Relaxed structures: Hg0.0625Mg0.9375S/Hg0.0625Zn0.9375S0.375Se0.4375Te0.1875 on Zn0.375Cd0.625S(001)

Each layer is strained to the substrate's lattice, and an alloy is one quasirandom cell.

Bulk Hg0.0625Mg0.9375S, strained in its (001) plane (Hg0.0625Mg0.9375S), relaxed in r2SCAN+rVV10:
{"group": "C2", "cell": {"a": 11.356, "b": 11.356, "c": 11.278, "beta": 90.0}, "sites": [["Hg", "2a", 0, 0, 0], ["Mg", "2a", 0, 0.5, 0], ["Mg", "2b", 0, 0.5, 0.5], ["Mg", "2b", 0, 0, 0.5], ["Mg", "4c", 0.0002, 0.7494, 0.7491], ["Mg", "4c", 0.0002, 0.2506, 0.2511], ["Mg", "4c", 0.2494, 0.4998, 0.251], ["Mg", "4c", 0.2494, 0.5002, 0.749], ["Mg", "4c", 0.25, 0.25, 0.0031], ["Mg", "4c", 0.25, 0.25, 0.4999], ["S", "4c", 0.1246, 0.3754, 0.1257], ["S", "4c", 0.1247, 0.6246, 0.8743], ["S", "4c", 0.1248, 0.6248, 0.376], ["S", "4c", 0.1248, 0.3752, 0.6239], ["S", "4c", 0.1249, 0.1249, 0.3749], ["S", "4c", 0.1249, 0.8751, 0.6251], ["S", "4c", 0.1303, 0.1303, 0.8701], ["S", "4c", 0.1303, 0.8697, 0.1299]]}

Bulk Hg0.0625Zn0.9375S0.375Se0.4375Te0.1875, strained in its (001) plane (1 Hg, 6 S, 7 Se, 3 Te and 15 Zn atoms), relaxed in r2SCAN+rVV10:
32
Lattice="8.0299 0 0 0 8.0299 0 0 0 11.2403" pbc="T T T"
Zn 4.147 0.003 0.516
Zn 7.896 0.081 0.576
Zn 4.049 3.984 0.696
Zn 8.002 3.931 0.765
Te 2.026 0.113 1.974
S 2.032 3.868 1.952
Se 6.001 0.019 2.084
S 6.002 3.994 2.056
Zn 5.962 2.088 3.437
Zn 6.005 5.943 3.364
Hg 1.999 5.89 3.51
Zn 2.091 2.153 3.554
Se 7.995 2.041 4.844
S 4.07 2.051 4.848
Se 4.179 6.009 4.969
Se 7.848 6.001 4.961
Zn 4.117 0.112 6.221
Zn 7.925 0.034 6.288
Zn 4.125 3.928 6.251
Zn 7.906 3.987 6.32
Te 2.027 0.017 7.771
Se 6 0.033 7.797
Te 2.022 3.997 7.762
Se 5.994 3.981 7.794
Zn 6.015 2.029 9.234
Zn 5.959 5.999 9.166
Zn 2.007 2.018 9.417
Zn 2.093 6.009 9.368
S 4.077 2.039 10.574
S 7.964 2.053 10.571
S 4.083 5.975 10.606
Se 7.982 5.98 10.598

A superlattice of the two layers (4 Hg, 22 Mg, 33 S, 11 Se, 4 Te and 22 Zn atoms), relaxed in r2SCAN:
96
Lattice="8.0299 0 0 0 8.0299 0 0 0 33.8003" pbc="T T T"
Mg 4.038 0.106 0.634
Hg 8.022 0.061 0.675
Mg 4.052 3.942 0.736
Mg 8.004 3.976 0.832
S 2.106 0.028 2.137
S 2.033 4.002 2.13
S 5.928 0.042 2.184
S 6.005 3.983 2.203
Mg 2.029 6.032 3.512
Mg 6.01 6.038 3.533
Mg 2.021 2.012 3.556
Mg 6.018 2.002 3.61
S 0.011 6.031 4.908
S 4.013 6.027 4.942
S 0.019 2.006 4.957
S 4.004 2.01 4.979
Mg 0.008 4.031 6.332
Mg 4.017 4.028 6.34
Mg 0.009 8.02 6.339
Mg 4.016 8.023 6.347
S 2.016 4.02 7.729
S 6.024 4.019 7.726
S 2.011 8.026 7.74
S 6.028 8.027 7.738
Mg 2.029 2.009 9.121
Mg 6.011 2.01 9.128
Mg 2.028 6.021 9.125
Mg 6.011 6.02 9.131
S 4.015 1.997 10.55
S 0.009 2.076 10.481
S 0.01 5.947 10.477
S 4.014 6.027 10.543
Mg 4.001 4.017 11.935
Mg 0.022 4.015 11.952
Hg 0.015 8.024 11.972
Mg 4.009 8.021 11.957
S 6.025 4.024 13.296
S 2.013 4.015 13.363
S 5.944 8.005 13.442
S 2.093 8.016 13.475
Mg 6.018 2.052 14.711
Mg 2.015 2.034 14.8
Mg 2.007 5.98 14.826
Mg 6.029 5.958 14.775
S 4.06 2.056 16.141
S 7.988 2.051 16.13
S 4.042 5.948 16.19
S 8.009 5.958 16.202
Zn 7.913 0.014 17.333
Zn 4.12 8.027 17.31
Zn 4.036 3.983 17.525
Zn 8.015 3.968 17.537
Se 6.008 0.006 18.848
Te 2.012 0.112 18.778
S 2.018 3.879 18.773
S 6.018 3.994 18.845
Zn 5.982 2.075 20.221
Zn 6.002 5.944 20.156
Hg 1.991 5.904 20.331
Zn 2.082 2.154 20.358
S 4.076 2.048 21.636
Se 7.992 2.038 21.657
Se 4.181 6.008 21.772
Se 7.835 5.998 21.771
Zn 4.111 0.116 23.024
Zn 7.914 0.03 23.097
Zn 4.112 3.924 23.052
Zn 7.895 3.986 23.135
Te 2.02 0.016 24.577
Se 5.991 0.034 24.606
Te 2.015 3.995 24.578
Se 5.98 3.979 24.607
Zn 6.005 2.026 26.049
Zn 5.949 6.001 25.978
Zn 1.994 2.011 26.234
Zn 2.087 6.012 26.183
S 4.071 2.031 27.392
S 7.951 2.044 27.397
S 4.08 5.985 27.423
Se 7.973 5.987 27.419
Zn 4.148 0.005 28.597
Zn 7.885 0.079 28.662
Zn 4.052 3.987 28.741
Zn 7.991 3.933 28.82
Te 2.024 0.117 30.046
S 2.036 3.876 29.983
S 5.989 3.993 30.124
Se 5.994 0.02 30.184
Zn 5.934 2.099 31.54
Zn 5.993 5.935 31.456
Zn 2.109 2.179 31.597
Hg 2.019 5.885 31.559
Se 8.024 2.152 32.868
S 4.034 2.074 32.952
Se 7.871 5.907 33.016
Se 4.168 5.995 33.074
